Relaxed structures from a DFT study of a Si vacancy near the interface of SiO2 on the polar faces of 4H-SiC

They can include metastable forms and reference structures, such as a clean host or a free molecule. Learned potentials proposed many of the starting structures, and made any amorphous part.

A periodic cell (C182H16O126Si239, charge -3, net moment 1 μB), relaxed in HSE06:
563
Lattice="10.6704 11.089 0 -11.524 11.089 0 -0.8096 0.6209 25.9901" pbc="T T T"
C 4.059 4.634 0.515
C 3.634 15.719 0.516
C 3.165 7.624 0.639
C 2.743 18.71 0.633
C 0.97 5.3 0.737
C -4.943 6.861 0.717
C 6.152 6.862 0.705
C -2.826 9.032 0.718
C 8.275 9.031 0.702
C 7.538 12.134 0.741
C -6.588 12.721 0.662
C 4.511 12.72 0.662
C 0.543 16.387 0.728
C 1.889 2.384 0.762
C -1.081 3.054 0.796
C -1.914 6.066 0.82
C 0.18 8.29 0.82
C -5.794 9.817 0.797
C 5.303 9.814 0.786
C -8.78 10.56 0.768
C 2.317 10.56 0.776
C -0.674 11.203 0.785
C 10.424 11.201 0.768
C -3.562 12.136 0.751
C 1.46 13.469 0.778
C -1.509 14.143 0.806
C -4.491 14.98 0.795
C 6.606 14.977 0.795
C -2.34 17.158 0.812
C -0.244 19.379 0.8
Si 2.752 5.85 1.189
Si 2.322 16.941 1.191
Si 4.878 8.085 1.348
Si -4.069 10.328 1.295
Si 7.036 10.32 1.286
Si -7.9 13.985 1.254
Si 3.202 13.984 1.254
Si -5.787 16.221 1.314
Si 5.31 16.215 1.313
Si 0.61 3.576 1.403
Si -2.358 4.315 1.409
Si -3.245 7.319 1.366
Si -6.227 8.086 1.354
Si 1.894 8.817 1.361
Si -1.118 9.5 1.397
Si -7.07 11.041 1.385
Si 4.038 11.039 1.38
Si -10.068 11.754 1.396
Si 1.033 11.752 1.402
Si -4.928 13.267 1.373
Si 6.177 13.26 1.373
Si 0.181 14.673 1.409
Si -2.787 15.418 1.415
Si -0.65 17.677 1.447
Si -3.672 18.413 1.363
Si 1.462 19.904 1.361
Si -1.538 20.585 1.404
Si -0.227 6.582 1.453
Si 9.211 12.449 1.511
Si -1.894 12.459 1.52
C 2.75 5.843 3.133
C 2.329 16.927 3.131
C -3.221 7.318 3.243
C -6.22 8.071 3.228
C 4.874 8.071 3.224
C 1.903 8.804 3.243
C -4.065 10.313 3.205
C 7.035 10.307 3.186
C -10.06 11.766 3.25
C -7.903 13.986 3.171
C 3.197 13.983 3.173
C -5.797 16.201 3.204
C 5.303 16.197 3.206
C -3.659 18.412 3.22
C 1.479 19.885 3.221
C 0.62 3.611 3.273
C -2.359 4.353 3.275
C -0.223 6.572 3.301
C -1.1 9.522 3.272
C -7.068 11.035 3.255
C 4.037 11.033 3.252
C 1.042 11.755 3.274
C -1.922 12.479 3.348
C 9.181 12.475 3.331
C -4.931 13.241 3.251
C 6.172 13.235 3.252
C 0.193 14.698 3.276
C -2.787 15.452 3.278
C -0.638 17.659 3.276
C -1.517 20.6 3.261
Si 2.342 4.122 3.832
Si 4.45 6.34 3.833
Si -4.511 8.57 3.847
Si 6.602 8.568 3.843
Si 1.915 15.217 3.833
Si 4.019 17.43 3.834
Si 0.214 1.883 3.931
Si -0.65 4.839 3.904
Si -3.658 5.59 3.865
Si 1.498 7.069 3.861
Si -1.517 7.803 3.899
Si -7.511 9.304 3.89
Si 3.609 9.304 3.875
Si 0.618 10.025 3.891
Si 8.746 10.729 3.904
Si -2.375 10.754 3.912
Si -5.363 11.518 3.876
Si 5.756 11.506 3.876
Si -8.356 12.261 3.881
Si 2.761 12.265 3.868
Si -0.215 12.989 3.935
Si -3.227 13.732 3.906
Si 7.883 13.709 3.907
Si -6.218 14.479 3.856
Si 4.888 14.47 3.856
Si -1.076 15.953 3.917
Si -4.082 16.701 3.879
Si 1.062 18.169 3.86
Si -1.945 18.885 3.942
Si 0.199 21.118 3.939
C 2.345 4.13 5.739
C 4.446 6.341 5.733
C -4.495 8.562 5.742
C 6.581 8.555 5.736
C -10.308 10.091 5.706
C 8.582 10.884 5.718
C 1.922 15.21 5.739
C 4.03 17.427 5.733
C 1.067 18.162 5.745
C -1.995 18.728 5.702
C 0.21 1.903 5.798
C -0.652 4.851 5.778
C -3.654 5.598 5.752
C 1.493 7.073 5.753
C -1.509 7.806 5.777
C -7.463 9.286 5.773
C 3.603 9.301 5.766
C 0.621 10.025 5.782
C -2.374 10.754 5.787
C -5.354 11.506 5.762
C 5.729 11.499 5.763
C -8.324 12.294 5.773
C 2.753 12.26 5.766
C -0.223 12.974 5.804
C -3.228 13.721 5.78
C 7.876 13.73 5.782
C -6.214 14.471 5.75
C 4.891 14.464 5.751
C -1.063 15.914 5.784
C -4.116 16.669 5.76
Si -3.615 18.422 6.348
Si 0.644 3.618 6.382
Si -2.368 4.36 6.377
Si 2.764 5.841 6.384
Si -0.214 6.575 6.374
Si -3.23 7.327 6.365
Si -6.208 8.066 6.372
Si 4.893 8.063 6.37
Si 1.909 8.795 6.392
Si -1.088 9.531 6.402
Si -4.087 10.278 6.397
Si 7.019 10.252 6.411
Si -7.076 11.021 6.386
Si 4.035 11.023 6.394
Si -10.045 11.709 6.388
Si 1.054 11.754 6.406
Si -1.947 12.488 6.388
Si 9.178 12.471 6.402
Si -4.941 13.229 6.378
Si 6.169 13.215 6.38
Si -7.905 13.983 6.39
Si 3.187 13.982 6.388
Si 0.214 14.714 6.382
Si -2.793 15.468 6.369
Si -5.797 16.194 6.364
Si 5.301 16.198 6.361
Si 2.322 16.946 6.378
Si -0.681 17.712 6.352
Si 1.438 19.923 6.37
C -3.234 7.334 8.241
C -5.804 16.202 8.249
C 5.301 16.2 8.245
C -0.64 17.676 8.243
C -3.667 18.423 8.239
C 0.646 3.63 8.262
C -2.365 4.361 8.256
C 2.758 5.843 8.284
C -0.211 6.583 8.25
C -6.208 8.062 8.269
C 4.884 8.064 8.268
C -9.192 8.8 8.277
C 1.906 8.797 8.283
C -1.086 9.536 8.286
C -4.084 10.281 8.289
C 7.009 10.276 8.297
C -7.065 11.022 8.289
C 4.032 11.02 8.291
C -10.044 11.763 8.295
C 1.053 11.758 8.296
C -1.948 12.482 8.26
C 9.154 12.484 8.268
C -4.945 13.218 8.262
C 6.157 13.213 8.263
C -7.911 13.98 8.291
C 3.188 13.974 8.287
C 0.222 14.716 8.262
C -2.793 15.451 8.254
C 2.332 16.932 8.279
C -1.524 20.638 8.456
Si -1.054 3.096 8.848
Si -1.934 6.114 8.823
Si -1.485 14.204 8.842
Si 6.566 14.943 8.832
Si -4.531 14.953 8.829
Si -2.357 17.226 8.813
Si 1.054 5.342 8.908
Si -4.937 6.832 8.885
Si -7.925 7.578 8.902
Si 3.193 7.565 8.913
Si 0.199 8.301 8.899
Si -2.804 9.048 8.9
Si -5.797 9.785 8.914
Si 5.318 9.783 8.92
Si -8.783 10.519 8.903
Si 2.333 10.523 8.915
Si -0.665 11.27 8.905
Si -3.653 12.011 8.91
Si 7.459 11.996 8.91
Si -6.647 12.739 8.933
Si 4.46 12.739 8.935
Si -9.617 13.475 8.917
Si 1.483 13.494 8.921
Si -7.489 15.696 8.917
Si 3.602 15.702 8.91
Si 0.614 16.453 8.896
Si -5.345 17.925 8.88
Si -0.267 19.43 8.867
Si -3.183 20.144 8.885
Si -1.096 22.311 8.892
C -1.045 3.102 10.711
C -1.935 6.124 10.673
C -1.472 14.184 10.707
C -4.541 14.938 10.684
C 6.557 14.936 10.685
C -2.362 17.214 10.672
C 1.052 5.344 10.82
C -4.93 6.829 10.785
C -7.9 7.567 10.818
C 3.191 7.568 10.822
C 0.193 8.296 10.791
C -2.803 9.047 10.796
C -5.789 9.785 10.824
C 5.302 9.785 10.829
C -8.773 10.525 10.806
C 2.325 10.524 10.805
C -11.759 11.308 10.819
C -0.669 11.275 10.798
C -3.647 12.013 10.823
C 7.454 12.01 10.829
C -9.613 13.504 10.832
C 1.482 13.496 10.829
C -7.487 15.699 10.827
C 3.612 15.697 10.821
C 0.627 16.427 10.815
C -5.364 17.916 10.785
C -0.214 19.366 10.801
C -3.261 20.126 10.816
C -6.645 12.74 10.868
C 4.453 12.739 10.868
Si -2.364 4.354 11.086
Si -2.791 15.454 11.082
Si -1.513 20.633 11.327
Si -1.501 1.426 11.449
Si 0.604 3.619 11.449
Si -5.327 5.091 11.38
Si 2.765 5.843 11.447
Si -0.258 6.561 11.39
Si -3.216 7.3 11.381
Si -9.208 8.795 11.41
Si 1.897 8.799 11.413
Si -1.085 9.544 11.388
Si -4.082 10.282 11.431
Si 7.021 10.271 11.438
Si -10.059 11.769 11.405
Si 1.044 11.766 11.402
Si -1.939 12.519 11.443
Si 6.184 13.248 11.441
Si -4.922 13.257 11.441
Si 0.177 14.715 11.445
Si -5.753 16.185 11.38
Si 2.334 16.935 11.44
Si -0.679 17.658 11.385
Si -3.646 18.396 11.382
Si -6.201 8.06 11.453
Si 4.904 8.06 11.455
Si -7.085 10.997 11.471
Si 4.022 10.997 11.473
Si -7.926 13.991 11.492
Si 3.175 13.991 11.49
C -2.361 4.34 12.812
C -2.786 15.426 12.808
C -1.51 20.648 13.241
C -5.282 5.082 13.265
C -0.286 6.532 13.294
C -3.198 7.27 13.279
C -9.216 8.798 13.295
C 1.877 8.796 13.291
C -1.082 9.557 13.261
C -4.079 10.28 13.324
C 7.014 10.284 13.335
C -10.044 11.769 13.271
C 1.047 11.766 13.264
C -5.707 16.169 13.267
C -0.714 17.616 13.297
C -3.626 18.352 13.286
C -1.52 1.457 13.437
C 0.562 3.627 13.411
C 2.783 5.858 13.356
C -6.18 8.056 13.403
C 4.918 8.055 13.405
C -7.077 10.981 13.403
C 4.017 10.981 13.403
C -1.943 12.541 13.425
C -4.904 13.267 13.378
C 6.192 13.268 13.38
C 0.136 14.714 13.406
C 2.356 16.948 13.352
C -7.942 14.01 13.463
C 3.154 14.011 13.458
Si -0.906 4.791 13.837
Si -3.461 5.437 13.784
Si -1.503 7.813 13.836
Si -1.333 15.884 13.835
Si -3.885 16.526 13.784
Si -1.927 18.909 13.826
Si -2.742 2.88 13.867
Si -6.547 6.299 13.91
Si 4.555 6.298 13.912
Si 1.42 7.07 13.887
Si -4.437 8.526 13.949
Si -10.488 10.044 13.868
Si 0.617 10.045 13.875
Si -2.37 10.776 13.918
Si 8.733 10.771 13.914
Si -3.17 13.971 13.863
Si 4.92 14.503 13.95
Si 0.99 18.163 13.883
Si 0.221 1.87 13.987
Si 2.245 4.194 14.033
Si 6.667 8.526 13.953
Si -7.546 9.217 14.026
Si 3.557 9.216 14.024
Si -5.357 11.52 13.955
Si 5.744 11.519 13.959
Si -8.365 12.235 13.959
Si 2.733 12.238 13.954
Si -0.206 12.965 13.983
Si -6.177 14.504 13.951
Si 1.817 15.287 14.029
C -2.382 4.411 15.127
C -2.806 15.487 15.126
H 1.261 7.142 15.335
H 0.843 18.224 15.333
O -6.312 6.162 15.546
O 4.785 6.16 15.548
O -1.559 7.943 15.47
O -10.43 10.21 15.522
O 0.667 10.212 15.524
O -1.981 19.032 15.465
O -4.108 8.562 15.585
O 6.992 8.561 15.591
O 3.322 8.943 15.649
O -2.364 10.513 15.553
O 8.738 10.512 15.553
O -5.455 11.535 15.579
O 5.625 11.542 15.581
O -8.569 12.116 15.595
O 2.52 12.12 15.588
O -6.016 14.715 15.589
O 5.078 14.716 15.586
O 0.425 1.657 15.656
O 1.996 4.486 15.657
O -7.763 8.943 15.654
O -0.008 12.744 15.65
O 1.57 15.571 15.654
Si -2.612 9.003 16.11
Si -3.032 20.09 16.107
H -2.399 4.455 16.212
Si -9.997 11.627 16.204
Si 1.097 11.633 16.206
H -2.822 15.523 16.211
Si -6.342 16.002 16.507
Si 4.752 16.003 16.506
H -0.708 1.747 17.066
Si 2.401 5.137 17.086
O 2.441 6.752 17.094
Si -8.024 8.247 17.103
Si 3.072 8.249 17.102
Si -5.314 11.844 17.137
Si 5.783 11.848 17.137
H -1.138 12.846 17.071
Si 1.973 16.225 17.083
O 2.015 17.839 17.094
O -4.084 12.868 17.335
O 7.014 12.871 17.328
O -7.644 15.664 17.406
O 3.451 15.663 17.405
O -4.834 5.275 17.646
O -5.259 16.365 17.647
O -2.351 8.946 17.681
O -6.645 12.561 17.737
O 4.453 12.566 17.74
O -2.772 20.032 17.68
O -6.573 8.189 17.803
O 4.525 8.195 17.795
O -9.877 11.488 17.811
O 1.217 11.491 17.81
O -1.083 1.557 17.936
O -5.047 10.416 17.867
O 6.052 10.421 17.867
O -1.512 12.642 17.938
O -9.02 9.092 18.064
O 2.075 9.095 18.061
O 1.508 4.597 18.324
O 1.079 15.683 18.32
Si -2.921 13.247 18.385
Si 8.178 13.247 18.38
O -2.39 3.78 18.516
O -2.816 14.867 18.52
Si -5.531 9.076 18.639
Si 5.569 9.078 18.634
O -2.159 6.482 18.709
O -2.586 17.57 18.712
Si -2.715 7.992 18.925
Si -9.622 10.32 18.928
Si 1.474 10.322 18.928
Si -3.14 19.082 18.923
O -4.324 8.081 19.041
O -4.75 19.171 19.037
Si -6.981 13.311 19.134
Si 4.115 13.313 19.137
Si -5.233 5.043 19.238
Si -5.659 16.13 19.238
O -8.542 13.699 19.276
O 2.553 13.697 19.275
O -6.055 14.579 19.415
O 5.038 14.583 19.422
Si -2.414 5.076 19.485
Si -2.841 16.165 19.488
Si 1.88 3.72 19.647
Si 1.452 14.808 19.644
H -6.276 5.947 19.71
O 0.069 10.022 19.656
H -6.704 17.031 19.71
O -0.356 21.109 19.658
O -3.344 12.546 19.781
O 7.752 12.546 19.775
O -6.237 9.559 19.995
O 4.856 9.559 19.988
O -3.891 5.235 20.125
O 2.508 10.664 20.149
O -4.319 16.321 20.128
O 0.522 3.021 20.179
O -8.587 10.663 20.15
O 0.094 14.109 20.178
O -2.051 8.598 20.252
O -6.568 12.256 20.274
O 4.526 12.257 20.276
O -2.479 19.687 20.252
O -1.324 4.856 20.649
Si -7.042 10.772 20.669
Si 4.055 10.771 20.666
O -1.753 15.942 20.653
Si -1.006 9.686 20.814
Si -1.433 20.774 20.815
O 2.433 4.661 20.873
O 2.008 15.748 20.87
Si -0.518 3.603 21.289
O -1.85 10.973 21.309
O 9.248 10.975 21.305
Si -2.849 12.251 21.283
Si 8.246 12.251 21.278
Si -0.943 14.691 21.292
O -1.555 2.46 21.724
O -1.977 13.546 21.731
O 1.051 6.692 21.764
O 0.628 17.779 21.761
O -0.242 9.003 22.065
O -0.669 20.089 22.065
Si 1.658 5.244 22.181
O -6.579 10.695 22.217
O 4.516 10.69 22.214
O -4.176 12.028 22.201
O 6.917 12.028 22.193
Si 1.234 16.333 22.179
O 0.415 4.214 22.481
O -0.007 15.301 22.482
Si 0.195 7.628 22.772
Si -0.228 18.715 22.771
Si -5.473 11.537 23.072
Si 5.624 11.532 23.068
O -1.125 6.787 23.225
O -1.547 17.869 23.22
O 2.536 5.492 23.511
O 2.117 16.578 23.507
O -6.296 12.67 23.841
O 4.794 12.663 23.833
O 1.15 7.92 24.045
O 0.732 19.001 24.04
O -2.256 4.457 24.119
O -2.683 15.54 24.12
O -7.413 14.788 24.239
O 3.692 14.787 24.241
O -1.347 2.028 24.327
O -6.025 5.998 24.325
O -7.16 8.19 24.281
O 3.928 8.186 24.279
O -4.425 8.252 24.306
O -8.726 10.113 24.343
O 2.369 10.116 24.348
O -4.928 10.654 24.292
O 6.168 10.653 24.287
O -11.097 11.257 24.342
O -1.77 13.119 24.34
O -6.456 17.086 24.315
O -4.858 19.342 24.292
O -2.817 21.471 24.34
O -2.388 10.381 24.361
O -0.002 11.256 24.355
O -8.887 12.662 24.375
O 2.207 12.667 24.384
Si -1.506 5.873 24.5
Si -1.931 16.959 24.497
Si -7.845 16.262 24.628
Si 3.255 16.26 24.629
Si -5.784 7.518 24.847
Si 5.313 7.517 24.839
Si -8.655 8.563 24.787
Si 2.439 8.564 24.787
Si -7.444 13.293 24.774
Si 3.657 13.292 24.773
Si -3.785 9.678 24.86
Si 7.316 9.676 24.851
Si -9.6 11.321 24.927
Si 1.498 11.324 24.93
Si -1.466 11.631 24.92
Si 9.632 11.628 24.91
Si -2.297 3.119 25.072
Si -2.725 14.211 25.081
O -0.096 5.679 25.311
O -0.519 16.75 25.303
O -2.549 6.756 25.374
O -4.074 13.23 25.362
O 7.017 13.24 25.352
O -2.979 17.838 25.364
H 1.001 3.027 25.658
H -0.65 8.866 25.716
H -6.636 10.449 25.696
H 4.457 10.445 25.685
H 0.569 14.099 25.675
H -5.268 15.589 25.691
H 5.828 15.582 25.692
H -1.077 19.961 25.696
